Relaxed structures: Sr3PCl3

In Sr3PCl3, every Sr atom was replaced by Mg or Ba. Each began in the structure of Sr3PCl3, and the atoms and the lattice relaxed within its symmetry.

Sr3PCl3 (Pm-3m), relaxed in r2SCAN (VASP):
{"group": "Pm-3m", "cell": {"a": 6.027}, "sites": [["Cl", "3d", 0, 0, 0.5], ["P", "1b", 0.5, 0.5, 0.5], ["Sr", "3c", 0, 0.5, 0.5]]}

Sr3PCl3 (Pm-3m), relaxed in BEEF-vdW (VASP):
{"group": "Pm-3m", "cell": {"a": 6.087}, "sites": [["Cl", "3d", 0, 0, 0.5], ["P", "1b", 0.5, 0.5, 0.5], ["Sr", "3c", 0, 0.5, 0.5]]}

Mg3PCl3 (Pm-3m), relaxed in r2SCAN (VASP):
{"group": "Pm-3m", "cell": {"a": 5.201}, "sites": [["Cl", "3d", 0, 0, 0.5], ["Mg", "3c", 0, 0.5, 0.5], ["P", "1b", 0.5, 0.5, 0.5]]}

Mg3PCl3 (Pm-3m), relaxed in BEEF-vdW (VASP):
{"group": "Pm-3m", "cell": {"a": 5.256}, "sites": [["Cl", "3d", 0, 0, 0.5], ["Mg", "3c", 0, 0.5, 0.5], ["P", "1b", 0.5, 0.5, 0.5]]}

Ba3PCl3 (Pm-3m), relaxed in PBEsol (Quantum ESPRESSO):
{"group": "Pm-3m", "cell": {"a": 6.315}, "sites": [["Ba", "3c", 0, 0.5, 0.5], ["Cl", "3d", 0, 0, 0.5], ["P", "1b", 0.5, 0.5, 0.5]]}

Ba3PCl3 (Pm-3m), relaxed in BEEF-vdW (VASP):
{"group": "Pm-3m", "cell": {"a": 6.444}, "sites": [["Ba", "3c", 0, 0.5, 0.5], ["Cl", "3d", 0, 0, 0.5], ["P", "1b", 0.5, 0.5, 0.5]]}

Ba3PCl3 (Pm-3m), held on the lattice of Sr3PCl3, relaxed in r2SCAN (VASP):
{"group": "Pm-3m", "cell": {"a": 6.027}, "sites": [["Ba", "3c", 0, 0.5, 0.5], ["Cl", "3d", 0, 0, 0.5], ["P", "1b", 0.5, 0.5, 0.5]]}

Ba3PCl3 (Pm-3m), held on the lattice of Sr3PCl3, relaxed in PBEsol (Quantum ESPRESSO):
{"group": "Pm-3m", "cell": {"a": 5.951}, "sites": [["Ba", "3c", 0, 0.5, 0.5], ["Cl", "3d", 0, 0, 0.5], ["P", "1b", 0.5, 0.5, 0.5]]}

Ba3PCl3 (Pm-3m), held on the lattice of Sr3PCl3, relaxed in BEEF-vdW (VASP):
{"group": "Pm-3m", "cell": {"a": 6.087}, "sites": [["Ba", "3c", 0, 0.5, 0.5], ["Cl", "3d", 0, 0, 0.5], ["P", "1b", 0.5, 0.5, 0.5]]}
